Relaxed structures: Immm Li2PdO2(001) on P3221 SiO2(01-11)

6 cells of Li2PdO2(001) on 2 of SiO2(01-11), with [010] along [1-213]; the film is strained by +3.1% and −3.4% in the plane and +0.0% along its normal. The learned potential PET-MAD placed the film on the substrate, for up to three pairs of terminations. DFT then relaxed up to 6 Å on each side of the interface, with the rest of the substrate held and the rest of the film rigid, and the same atoms of each slab alone.

The interface (60 Li, 132 O, 30 Pd and 36 Si atoms), relaxed in r2SCAN+rVV10:
258
Lattice="-2.437 6.8404 0 -9.748 0 0 0 0 56" pbc="T T F"
O -11.077 5.478 7.086
O -6.203 5.478 7.086
O -7.939 3.472 7.885
O -3.066 3.472 7.885
Si -7.017 4.816 8.2
Si -2.143 4.816 8.2
O -9.861 1.616 8.35
O -4.987 1.616 8.35
Si -8.438 2.265 8.771
Si -3.564 2.265 8.771
O -7.445 0.99 8.899
O -2.571 0.99 8.899
O -8.102 5.864 8.989
O -3.228 5.864 8.989
Si -5.941 0.562 9.056
Si -1.067 0.562 9.056
O -11.042 4.306 9.558
O -6.168 4.306 9.558
O -8.648 2.708 10.331
O -3.774 2.708 10.331
O -5.596 0.84 11.002
O -0.722 0.84 11.002
Si -11.028 4.703 11.09
Si -6.154 4.703 11.09
O -10.036 5.973 11.373
O -5.162 5.973 11.373
Si -9.575 2.236 11.523
Si -4.701 2.236 11.523
O -7.569 5.136 11.725
O -2.695 5.136 11.725
Si -8.588 6.329 11.944
Si -3.714 6.329 11.944
O -10.605 3.386 11.952
O -5.731 3.386 11.952
O -8.641 1.922 12.779
O -3.767 1.922 12.779
O -8.641 6.646 13.519
O -3.767 6.646 13.519
Si -8.616 2.183 14.374
Si -3.742 2.183 14.374
O -10.51 5.115 14.523
O -5.636 5.115 14.523
O -7.656 3.445 14.695
O -2.782 3.445 14.695
Si -9.575 6.402 14.81
Si -4.701 6.402 14.81
O -10.093 2.519 14.925
O -5.219 2.519 14.925
O -8.073 0.849 15.097
O -3.199 0.849 15.097
Si -11.053 3.78 15.245
Si -6.179 3.78 15.245
O -8.641 6.158 16.101
O -3.767 6.158 16.101
O -11.078 4.042 16.841
O -6.204 4.042 16.841
Si -8.616 6.419 17.696
Si -3.742 6.419 17.696
O -8.073 2.51 17.844
O -3.199 2.51 17.844
O -5.219 0.84 18.017
O -0.345 0.84 18.017
Si -7.138 3.797 18.131
Si -2.264 3.797 18.131
O -10.093 6.755 18.246
O -5.219 6.755 18.246
O -8.073 5.085 18.419
O -3.199 5.085 18.419
Si -8.616 1.176 18.567
Si -3.742 1.176 18.567
O -6.204 3.553 19.422
O -1.33 3.553 19.422
O -8.641 1.437 20.163
O -3.767 1.437 20.163
Si -6.099 3.912 20.997
Si -10.99 3.974 20.973
O -10.015 5.256 21.096
O -5.112 5.192 21.232
O -7.618 4.233 21.417
O -0.653 0.08 21.504
Si -4.582 1.278 21.537
Si -9.47 1.402 21.562
O -2.686 4.313 21.6
O -7.992 6.837 21.588
O -5.494 2.6 21.736
O -10.416 2.692 21.748
Si -8.624 5.388 21.924
Si -3.7 5.51 21.968
O -3.432 1.129 22.683
O -8.537 1.46 22.896
O -8.982 5.146 23.459
O -3.889 5.555 23.591
O -6.212 4.337 23.683
Si -3.545 1.359 24.279
Si -8.479 1.37 24.518
O -5.088 1.799 24.476
Si -5.182 5.322 24.528
O -2.538 2.495 24.799
Si -6 3.091 24.75
O -10.506 6.733 24.877
Si -9.423 5.519 24.978
O -5.67 6.779 25.048
O -7.441 2.486 25.162
O -9.871 1.684 25.316
O -10.474 4.319 25.486
Si -1.233 2.819 25.715
O -5.049 4.124 25.675
O -8.21 5.794 25.914
Li -6.819 6.631 26.958
Li -0.73 0.866 27.343
O -1.615 2.636 27.292
Li -7.732 2.222 27.353
Li -5.026 3.576 27.545
Li -1.967 4.641 27.452
O -4.733 1.652 27.64
Li -8.995 5.621 27.591
O -7.531 0.424 27.811
O -8.625 3.773 27.825
O -3.007 6.029 27.839
O -5.947 5.171 27.931
Pd -3.215 2.085 28.913
Pd -10.058 3.169 29.028
Pd -6.058 1.015 29.062
Pd -7.273 4.41 29.193
Pd -4.453 5.585 29.188
Pd -11.32 6.658 29.158
O -4.541 1.599 30.342
O -1.802 2.602 30.311
O -7.427 0.384 30.488
O -8.778 3.73 30.47
O -2.967 6.056 30.536
O -5.855 4.989 30.566
Li -5.215 3.264 30.946
Li -2.385 4.334 30.922
Li -6.454 6.699 30.938
Li -1.163 0.932 30.951
Li -8.066 2.078 30.971
Li -9.291 5.493 30.962
Li -3.185 2.097 31.744
Li -6.107 0.93 31.836
Li -10.092 3.219 31.821
Li -11.338 6.627 31.845
Li -7.191 4.408 31.889
Li -4.404 5.518 31.86
O -2.596 0.406 32.311
O -9.496 1.515 32.312
O -6.645 2.659 32.302
O -3.795 3.781 32.308
O -10.706 4.918 32.312
O -7.875 6.096 32.308
Pd -1.166 0.949 33.67
Pd -8.071 2.089 33.67
Pd -5.227 3.229 33.67
Pd -2.384 4.369 33.67
Pd -9.289 5.509 33.67
Pd -6.446 6.649 33.67
O -2.587 0.378 35.033
O -9.491 1.518 35.033
O -6.648 2.658 35.033
O -3.805 3.798 35.033
O -10.71 4.938 35.033
O -7.867 6.078 35.033
Li -6.04 0.948 35.51
Li -3.197 2.088 35.51
Li -10.102 3.228 35.51
Li -7.259 4.368 35.51
Li -4.415 5.508 35.51
Li -11.32 6.648 35.51
Li -1.166 0.948 36.409
Li -8.071 2.088 36.409
Li -5.227 3.228 36.409
Li -2.384 4.368 36.409
Li -9.289 5.508 36.409
Li -6.446 6.648 36.409
O -7.461 0.378 36.884
O -4.618 1.518 36.884
O -1.775 2.658 36.884
O -8.68 3.798 36.884
O -5.837 4.938 36.884
O -2.994 6.078 36.884
Pd -6.04 0.949 38.248
Pd -3.197 2.089 38.248
Pd -10.101 3.229 38.248
Pd -7.258 4.369 38.248
Pd -4.415 5.509 38.248
Pd -11.32 6.649 38.248
O -7.461 0.378 39.61
O -4.617 1.518 39.61
O -1.774 2.658 39.61
O -8.679 3.798 39.61
O -5.836 4.938 39.61
O -2.993 6.078 39.61
Li -1.166 0.948 40.087
Li -8.071 2.088 40.087
Li -5.228 3.228 40.087
Li -2.385 4.368 40.087
Li -9.29 5.508 40.087
Li -6.446 6.648 40.087
Li -6.04 0.948 40.986
Li -3.197 2.088 40.986
Li -10.101 3.228 40.986
Li -7.258 4.368 40.986
Li -4.415 5.508 40.986
Li -11.32 6.648 40.986
O -2.587 0.378 41.462
O -9.492 1.518 41.462
O -6.649 2.658 41.462
O -3.806 3.798 41.462
O -10.711 4.938 41.462
O -7.867 6.078 41.462
Pd -1.166 0.949 42.825
Pd -8.071 2.089 42.825
Pd -5.227 3.229 42.825
Pd -2.384 4.369 42.825
Pd -9.289 5.509 42.825
Pd -6.446 6.649 42.825
O -2.586 0.376 44.183
O -9.491 1.516 44.183
O -6.648 2.656 44.183
O -3.804 3.796 44.183
O -10.709 4.936 44.183
O -7.866 6.076 44.183
Li -6.039 0.946 44.67
Li -3.196 2.086 44.67
Li -10.101 3.226 44.67
Li -7.258 4.366 44.67
Li -4.415 5.506 44.67
Li -11.32 6.646 44.67
Li -1.169 0.943 45.531
Li -8.074 2.083 45.531
Li -5.231 3.223 45.531
Li -2.387 4.363 45.531
Li -9.292 5.503 45.531
Li -6.449 6.643 45.531
O -7.462 0.374 46.028
O -4.619 1.514 46.028
O -1.776 2.654 46.028
O -8.68 3.794 46.028
O -5.837 4.934 46.028
O -2.994 6.074 46.028
Pd -6.043 0.951 47.403
Pd -3.2 2.091 47.403
Pd -10.104 3.231 47.403
Pd -7.261 4.371 47.403
Pd -4.418 5.511 47.403
Pd -11.323 6.651 47.403
O -7.467 0.384 48.734
O -4.624 1.524 48.734
O -1.781 2.664 48.734
O -8.686 3.804 48.734
O -5.843 4.944 48.734
O -3 6.084 48.734
Li -1.178 0.953 48.921
Li -8.083 2.092 48.921
Li -5.24 3.233 48.921
Li -2.397 4.373 48.921
Li -9.301 5.513 48.921
Li -6.458 6.653 48.921

The strained slab of Immm Li2PdO2(001) alone (60 Li, 60 O and 30 Pd atoms), relaxed in r2SCAN+rVV10:
150
Lattice="-2.437 6.8404 0 -9.748 0 0 0 0 34.56" pbc="T T F"
Li -1.168 0.956 6.591
Li -8.072 2.096 6.59
Li -5.228 3.236 6.591
Li -2.385 4.377 6.591
Li -9.291 5.517 6.593
Li -6.449 6.656 6.592
O -7.454 0.39 6.784
O -4.611 1.529 6.784
O -1.768 2.67 6.784
O -8.673 3.81 6.784
O -5.83 4.949 6.784
O -2.987 6.09 6.784
Pd -6.032 0.958 8.124
Pd -3.189 2.098 8.124
Pd -10.094 3.238 8.124
Pd -7.251 4.378 8.124
Pd -4.408 5.518 8.124
Pd -11.313 6.658 8.124
O -7.453 0.386 9.496
O -4.61 1.526 9.496
O -1.767 2.666 9.496
O -8.671 3.806 9.496
O -5.828 4.946 9.496
O -2.985 6.086 9.496
Li -1.154 0.957 10
Li -8.059 2.097 10
Li -5.216 3.237 10
Li -2.373 4.377 9.999
Li -9.277 5.517 10
Li -6.434 6.657 10
Li -6.029 0.957 10.848
Li -3.186 2.097 10.848
Li -10.09 3.237 10.848
Li -7.246 4.378 10.848
Li -4.403 5.518 10.848
Li -11.308 6.658 10.848
O -2.578 0.386 11.344
O -9.483 1.526 11.344
O -6.64 2.666 11.344
O -3.797 3.807 11.344
O -10.702 4.947 11.344
O -7.858 6.087 11.344
Pd -1.157 0.956 12.704
Pd -8.062 2.096 12.704
Pd -5.218 3.236 12.704
Pd -2.375 4.376 12.704
Pd -9.28 5.516 12.704
Pd -6.437 6.656 12.704
O -2.578 0.386 14.067
O -9.482 1.526 14.067
O -6.639 2.666 14.067
O -3.796 3.806 14.067
O -10.701 4.946 14.067
O -7.858 6.086 14.067
Li -6.031 0.955 14.544
Li -3.188 2.095 14.544
Li -10.093 3.236 14.544
Li -7.25 4.376 14.544
Li -4.406 5.516 14.544
Li -11.311 6.656 14.544
Li -1.157 0.955 15.443
Li -8.062 2.095 15.443
Li -5.218 3.235 15.443
Li -2.375 4.375 15.443
Li -9.28 5.515 15.443
Li -6.437 6.655 15.443
O -7.452 0.385 15.918
O -4.609 1.525 15.918
O -1.766 2.665 15.918
O -8.671 3.805 15.918
O -5.828 4.945 15.918
O -2.984 6.085 15.918
Pd -6.031 0.956 17.282
Pd -3.188 2.096 17.282
Pd -10.092 3.236 17.282
Pd -7.249 4.376 17.282
Pd -4.406 5.516 17.282
Pd -11.311 6.656 17.282
O -7.451 0.386 18.644
O -4.608 1.526 18.644
O -1.765 2.666 18.644
O -8.67 3.806 18.644
O -5.827 4.946 18.644
O -2.984 6.086 18.644
Li -1.157 0.955 19.122
Li -8.062 2.095 19.122
Li -5.219 3.236 19.122
Li -2.376 4.376 19.122
Li -9.28 5.516 19.122
Li -6.437 6.656 19.122
Li -6.031 0.955 20.02
Li -3.188 2.095 20.02
Li -10.092 3.235 20.02
Li -7.249 4.375 20.02
Li -4.406 5.515 20.02
Li -11.311 6.655 20.02
O -2.578 0.385 20.496
O -9.483 1.525 20.496
O -6.64 2.665 20.496
O -3.797 3.805 20.496
O -10.702 4.945 20.496
O -7.858 6.085 20.496
Pd -1.157 0.956 21.859
Pd -8.062 2.096 21.859
Pd -5.218 3.236 21.859
Pd -2.375 4.376 21.859
Pd -9.28 5.516 21.859
Pd -6.437 6.656 21.859
O -2.577 0.384 23.217
O -9.482 1.524 23.217
O -6.638 2.664 23.217
O -3.795 3.804 23.217
O -10.7 4.944 23.217
O -7.857 6.084 23.217
Li -6.03 0.954 23.704
Li -3.187 2.094 23.704
Li -10.092 3.234 23.704
Li -7.249 4.374 23.704
Li -4.406 5.514 23.704
Li -11.31 6.654 23.704
Li -1.16 0.95 24.565
Li -8.065 2.091 24.565
Li -5.221 3.231 24.565
Li -2.378 4.371 24.565
Li -9.283 5.511 24.565
Li -6.44 6.651 24.565
O -7.453 0.382 25.062
O -4.61 1.522 25.062
O -1.766 2.662 25.062
O -8.671 3.802 25.062
O -5.828 4.942 25.062
O -2.985 6.082 25.062
Pd -6.034 0.958 26.437
Pd -3.191 2.098 26.437
Pd -10.095 3.238 26.437
Pd -7.252 4.378 26.437
Pd -4.409 5.518 26.437
Pd -11.314 6.658 26.437
O -7.458 0.391 27.768
O -4.615 1.531 27.768
O -1.772 2.671 27.768
O -8.677 3.811 27.768
O -5.834 4.951 27.768
O -2.991 6.091 27.768
Li -1.169 0.96 27.955
Li -8.074 2.1 27.955
Li -5.231 3.24 27.955
Li -2.388 4.38 27.955
Li -9.292 5.52 27.955
Li -6.449 6.66 27.955
